Relaxed surfaces of Cu6GaGe (Pmm2)

Miller indices refer to the conventional cell with roughly a = 4.2 Å, b = 5.2 Å, c = 4.5 Å. A slab's termination, or an adsorbate's site, needn't be the most stable one. Unless it was free, the lattice is the bulk crystal's, which may come from another functional.

A (001) slab (18 Cu, 3 Ga and 3 Ge atoms), relaxed in r2SCAN with the first 8 atoms held:
24
Lattice="4.1775 0 0 0 5.2014 0 0 0 26.1766" pbc="T T F"
Cu 0 0 11.58
Ga 0 2.601 11.622
Cu 2.089 1.308 12.351
Cu 2.089 3.893 12.351
Cu 0 1.295 13.833
Cu 0 3.907 13.833
Ge 2.089 0 14.585
Cu 2.089 2.601 14.597
Cu 0 0 7.191
Ga 0 2.601 7.173
Cu 2.089 1.309 7.786
Cu 2.089 3.893 7.786
Cu 0 1.303 9.363
Cu 0 3.899 9.363
Ge 2.089 0 10.057
Cu 2.089 2.601 10.058
Cu 0 0 16.121
Ga 0 2.601 16.148
Cu 2.089 1.294 16.82
Cu 2.089 3.907 16.82
Cu 0 1.278 18.373
Cu 0 3.923 18.373
Cu 2.089 2.601 18.949
Ge 2.089 0 19.039

A (100) slab (18 Cu, 3 Ga and 3 Ge atoms), relaxed in r2SCAN with the first 8 atoms held:
24
Lattice="4.51 0 0 0 5.2014 0 0 0 24.5836" pbc="T T F"
Cu 4.506 0 11.247
Cu 2.249 1.295 11.247
Ga 0.037 2.601 11.247
Cu 2.249 3.907 11.247
Ge 3 0 13.336
Cu 0.766 1.308 13.336
Cu 3.012 2.601 13.336
Cu 0.766 3.893 13.336
Ga 4.501 2.601 6.916
Cu 0.009 0 7.058
Cu 2.248 1.318 7.077
Cu 2.248 3.883 7.077
Ge 2.995 0 9.116
Cu 0.756 1.319 9.151
Cu 3.012 2.601 9.193
Cu 0.756 3.883 9.151
Cu 4.496 0 15.409
Cu 2.269 1.278 15.432
Ga 0.049 2.601 15.443
Cu 2.269 3.924 15.432
Cu 0.78 1.291 17.493
Cu 3.029 2.601 17.494
Cu 0.78 3.91 17.493
Ge 3.042 0 17.636

A (021) slab (30 Cu, 5 Ga and 5 Ge atoms), relaxed in r2SCAN with the first 16 atoms held:
40
Lattice="4.1775 0 0 0 10.4122 0 0 0 23.9246" pbc="T T F"
Cu 0 1.301 10.069
Cu 0 3.903 10.075
Cu 0 6.502 10.079
Ga 0 9.145 10.096
Cu 2.089 1.31 11.582
Cu 2.089 3.917 11.593
Ge 2.089 6.506 11.576
Cu 2.089 9.131 11.58
Ga 0 2.64 12.349
Cu 0 5.208 12.322
Cu 0 7.81 12.328
Cu 0 10.409 12.332
Ge 2.089 0.001 13.829
Cu 2.089 2.626 13.833
Cu 2.089 5.217 13.835
Cu 2.089 7.824 13.846
Ge 2.089 9.128 7.113
Cu 2.089 1.278 7.204
Cu 2.089 3.916 7.231
Cu 2.089 6.547 7.262
Ga 0 5.249 7.625
Cu 0 2.593 7.79
Cu 0 7.84 7.821
Cu 0 10.4 7.796
Ge 2.089 2.591 9.321
Cu 2.089 5.228 9.387
Cu 2.089 7.846 9.378
Cu 2.089 10.41 9.387
Cu 0 1.308 14.528
Cu 0 3.915 14.502
Cu 0 9.115 14.482
Ga 0 6.535 14.586
Cu 2.089 1.303 16.138
Cu 2.089 6.512 16.121
Cu 2.089 9.121 16.121
Ge 2.089 3.898 16.302
Cu 0 2.597 16.63
Cu 0 5.221 16.682
Cu 0 7.839 16.676
Ga 0 10.396 16.76

A (010) slab (36 Cu, 6 Ga and 6 Ge atoms), relaxed in r2SCAN:
48
Lattice="4.1775 0 0 0 9.0199 0 0 0 29.7443" pbc="T T F"
Ge 2.089 7.622 7.207
Cu 0 8.974 7.267
Cu 2.089 0.811 8.412
Cu 0 6.772 8.38
Cu 0 2.196 8.477
Cu 2.089 5.408 8.466
Ga 0 4.519 9.473
Cu 2.089 3.064 9.576
Ga 0 0.031 9.717
Cu 2.089 7.551 9.779
Cu 2.089 0.828 10.999
Cu 0 2.267 10.997
Cu 2.089 5.243 10.978
Cu 0 6.7 10.999
Cu 0 4.482 12.227
Ge 2.089 3.012 12.265
Ge 2.089 7.473 12.297
Cu 0 8.989 12.261
Cu 2.089 0.742 13.586
Cu 0 2.218 13.566
Cu 2.089 5.252 13.589
Cu 0 6.732 13.587
Ga 0 0.003 14.878
Cu 2.089 2.988 14.862
Ga 0 4.513 14.866
Cu 2.089 7.498 14.883
Cu 2.089 0.743 16.156
Cu 0 2.222 16.157
Cu 2.089 5.252 16.158
Cu 0 6.728 16.178
Ge 2.089 2.963 17.448
Cu 0 4.479 17.483
Ge 2.089 7.522 17.479
Cu 0 8.992 17.517
Cu 0 2.19 18.745
Cu 2.089 5.338 18.746
Cu 0 6.777 18.747
Cu 2.089 0.733 18.767
Cu 2.089 3.041 19.966
Ga 0 4.541 20.027
Cu 2.089 7.574 20.169
Ga 0 0.009 20.272
Cu 2.089 0.898 21.278
Cu 2.089 5.321 21.332
Cu 0 6.706 21.268
Cu 0 2.262 21.364
Ge 2.089 3.112 22.537
Cu 0 4.464 22.477
